Relaxed surfaces of GaP (P63mc)

Miller indices refer to the conventional cell with roughly a = 3.8 Å, c = 6.3 Å. A slab's termination, or an adsorbate's site, needn't be the most stable one. Unless it was free, the lattice is the bulk crystal's, which may come from another functional.

A (10-13) slab (28 Ga and 28 P atoms), relaxed in PBEsol with the first 24 atoms held:
56
Lattice="7.6691 0 0 1.9173 11.7951 0 0 0 25.1202" pbc="T T F"
Ga 1.917 6.006 10.526
Ga 5.752 6.006 10.526
P 3.835 10.075 10.743
P 7.669 10.075 10.743
Ga 1.917 11.436 10.822
Ga 5.752 11.436 10.822
P 1.917 3.71 11.039
P 5.752 3.71 11.039
Ga 3.835 3.201 12.303
Ga 7.669 3.201 12.303
P 1.917 7.27 12.52
P 5.752 7.27 12.52
Ga 3.835 8.631 12.6
Ga 7.669 8.631 12.6
P 3.835 0.905 12.817
P 7.669 0.905 12.817
Ga 1.917 0.396 14.081
Ga 5.752 0.396 14.081
P 3.835 4.465 14.298
P 7.669 4.465 14.298
Ga 1.917 5.826 14.378
Ga 5.752 5.826 14.378
P 3.835 9.895 14.595
P 7.669 9.895 14.595
P 1.929 3.778 6.975
P 5.74 3.76 6.994
P 1.945 9.116 7.282
P 5.725 9.116 7.281
Ga 6.44 11.252 7.496
Ga 8.9 11.253 7.494
Ga 7.665 4.841 7.678
Ga 3.838 4.877 7.711
Ga 7.669 8.796 8.622
Ga 3.835 8.915 8.638
P 3.829 1.118 8.977
P 7.675 1.119 8.976
Ga 1.918 2.49 8.953
Ga 5.752 2.486 9
P 7.669 6.524 9.295
P 3.835 6.577 9.295
Ga 1.917 9.424 15.945
Ga 5.752 9.556 15.909
P 5.753 1.641 16.037
P 1.917 1.798 16.127
Ga 3.92 3.071 16.224
Ga 7.584 3.072 16.223
P 5.751 7.235 16.304
P 1.917 7.01 16.48
Ga 3.958 6.114 17.219
Ga 7.544 6.113 17.217
Ga 7.676 11.625 17.475
Ga 3.83 11.7 17.462
P 1.939 10.5 18.065
P 5.733 10.521 18.071
P 4.622 4.179 18.258
P 6.882 4.178 18.257

A (10-10) slab (10 Ga and 10 P atoms), relaxed in PBEsol:
20
Lattice="3.8346 0 0 0 6.3146 0 0 0 28.3302" pbc="T T F"
P 1.917 2.444 6.765
Ga 1.917 0.309 7.47
Ga 0 3.04 7.997
P 0 5.453 8.077
P 0 2.337 10.269
Ga 0 6.291 10.325
Ga 1.917 3.106 11.385
P 1.917 5.473 11.41
P 1.917 2.325 13.607
Ga 1.917 6.28 13.622
Ga 0 3.123 14.708
P 0 5.482 14.723
P 0 2.316 16.921
Ga 0 6.263 16.945
Ga 1.917 3.133 18.005
P 1.917 5.494 18.061
P 1.917 2.296 20.253
Ga 1.917 6.197 20.334
Ga 0 3.466 20.86
P 0 5.601 21.565

A (11-20) slab (14 Ga and 14 P atoms), relaxed in PBEsol:
28
Lattice="6.3146 0 0 0 6.6417 0 0 0 25.4437" pbc="T T F"
P 5.527 2.111 6.799
P 2.369 4.531 6.799
Ga 3.362 2.554 7.41
Ga 0.204 4.088 7.41
Ga 6.26 1.142 8.82
Ga 3.102 5.5 8.82
P 2.318 1.088 8.886
P 5.476 5.554 8.886
Ga 3.117 2.212 10.817
P 5.483 2.209 10.791
P 2.326 4.433 10.791
Ga 6.274 4.43 10.817
P 2.318 1.097 12.722
Ga 6.27 1.119 12.722
Ga 3.113 5.522 12.722
P 5.476 5.545 12.722
Ga 3.117 2.212 14.626
Ga 6.274 4.43 14.626
P 5.483 2.209 14.653
P 2.326 4.433 14.653
P 2.318 1.088 16.557
Ga 6.26 1.142 16.624
Ga 3.102 5.5 16.624
P 5.476 5.554 16.557
Ga 3.362 2.554 18.034
Ga 0.204 4.088 18.034
P 5.527 2.111 18.644
P 2.369 4.531 18.644

A (21-30) slab (18 Ga and 18 P atoms), relaxed in PBEsol:
36
Lattice="6.3146 0 0 0 10.1453 0 0 0 24.3996" pbc="T T F"
P 2.373 8.056 6.795
P 5.515 5.679 7.248
Ga 0.221 7.72 7.487
Ga 3.351 6.232 7.777
P 2.404 1.518 7.995
P 5.435 9.421 8.649
Ga 3.032 9.475 8.574
Ga 0.263 1.289 8.681
Ga 6.26 5.089 9.402
P 2.316 5.038 9.485
Ga 3.088 2.816 9.816
P 5.463 2.913 9.897
P 2.314 8.694 10.708
Ga 6.261 8.685 10.781
P 5.466 6.5 11.136
Ga 3.098 6.517 11.168
P 2.312 2.169 11.962
Ga 6.26 2.187 12.015
P 5.469 0.005 12.437
Ga 3.102 10.132 12.385
Ga 6.255 5.802 13.231
P 2.308 5.819 13.264
Ga 3.104 3.634 13.619
P 5.471 3.625 13.691
P 2.306 9.406 14.502
Ga 6.245 9.503 14.583
P 5.474 7.282 14.914
Ga 3.103 7.231 14.997
Ga 3.421 0.885 15.719
Ga 6.189 2.844 15.826
P 2.278 2.899 15.751
P 5.562 0.656 16.404
Ga 0.193 6.087 16.622
Ga 3.378 4.6 16.913
P 2.358 6.64 17.151
P 5.53 4.263 17.605
